Relaxed structures: R-3c Ga2O3(01-12) on Cmcm Ta3N5(110)

2 cells of Ga2O3(01-12) on 1 of Ta3N5(110), with [01-1-1] along [1-10]; the film is strained by +3.0% and +2.9% in the plane and −2.7% along its normal. The learned potential PET-MAD placed the film on the substrate, for up to three pairs of terminations. DFT then relaxed up to 6 Å on each side of the interface, with the rest of the substrate held and the rest of the film rigid, and the same atoms of each slab alone.

The strained slab of R-3c Ga2O3(01-12) alone (40 Ga and 60 O atoms), relaxed in r2SCAN+rVV10:
100
Lattice="5.4743 0 0 0 10.272 0 0 0 30.24" pbc="T T F"
O 1.002 1.191 7.032
O 3.738 2.251 7.031
O 1.002 6.326 7.032
O 3.74 7.387 7.032
Ga 2.819 0.662 7.45
Ga 0.081 2.779 7.451
Ga 2.82 5.799 7.451
Ga 0.083 7.915 7.451
O 1.517 3.971 7.955
O 4.255 4.606 7.956
O 1.518 9.107 7.956
O 4.254 9.742 7.956
Ga 0.338 0.361 8.73
Ga 3.075 3.081 8.73
Ga 0.338 5.497 8.73
Ga 3.076 8.217 8.73
O 2.378 1.271 9.207
O 5.114 2.172 9.207
O 2.378 6.407 9.207
O 5.114 7.308 9.207
O 3.252 3.805 10.493
O 0.514 4.774 10.492
O 3.252 8.941 10.493
O 0.514 9.91 10.492
Ga 2.532 0.449 10.891
Ga 5.27 2.994 10.891
Ga 2.532 5.584 10.891
Ga 5.27 8.13 10.891
O 4.013 1.452 11.621
O 1.276 1.99 11.619
O 4.013 6.588 11.62
O 1.277 7.126 11.618
Ga 0.028 0.433 12.302
Ga 2.764 3.009 12.3
Ga 0.028 5.569 12.302
Ga 2.764 8.145 12.3
O 4.756 3.784 12.649
O 2.013 4.795 12.648
O 4.756 8.92 12.649
O 2.013 9.931 12.648
O 0.2 1.219 14.044
O 2.934 2.23 14.044
O 0.2 6.355 14.044
O 2.934 7.366 14.044
Ga 2.183 0.446 14.39
Ga 4.92 3.004 14.393
Ga 2.183 5.582 14.39
Ga 4.92 8.14 14.393
O 0.938 4.012 15.113
O 3.677 4.567 15.109
O 0.938 9.148 15.113
O 3.677 9.703 15.109
Ga 5.168 0.441 15.832
Ga 2.432 3.001 15.835
Ga 5.168 5.577 15.832
Ga 2.432 8.137 15.835
O 1.685 1.216 16.181
O 4.417 2.227 16.181
O 1.685 6.352 16.181
O 4.417 7.363 16.181
O 2.604 3.787 17.577
O 5.338 4.798 17.576
O 2.604 8.923 17.577
O 5.338 9.934 17.576
Ga 1.849 0.436 17.925
Ga 4.587 3.014 17.922
Ga 1.849 5.572 17.925
Ga 4.587 8.15 17.922
O 3.342 1.444 18.645
O 0.607 1.999 18.641
O 3.342 6.58 18.645
O 0.607 7.135 18.641
Ga 4.832 0.45 19.356
Ga 2.096 2.998 19.355
Ga 4.832 5.586 19.356
Ga 2.096 8.134 19.355
O 4.099 3.806 19.74
O 1.361 4.776 19.742
O 4.099 8.942 19.74
O 1.361 9.912 19.742
O 4.996 1.273 21.045
O 2.257 2.178 21.044
O 4.996 6.409 21.045
O 2.257 7.314 21.044
Ga 1.531 0.365 21.511
Ga 4.267 3.084 21.51
Ga 1.531 5.501 21.511
Ga 4.267 8.22 21.51
O 0.359 3.968 22.287
O 3.098 4.615 22.285
O 0.359 9.104 22.287
O 3.098 9.751 22.285
Ga 4.526 0.67 22.799
Ga 1.789 2.779 22.799
Ga 4.526 5.806 22.799
Ga 1.789 7.915 22.799
O 0.873 1.185 23.225
O 3.609 2.263 23.226
O 0.873 6.321 23.225
O 3.609 7.399 23.226
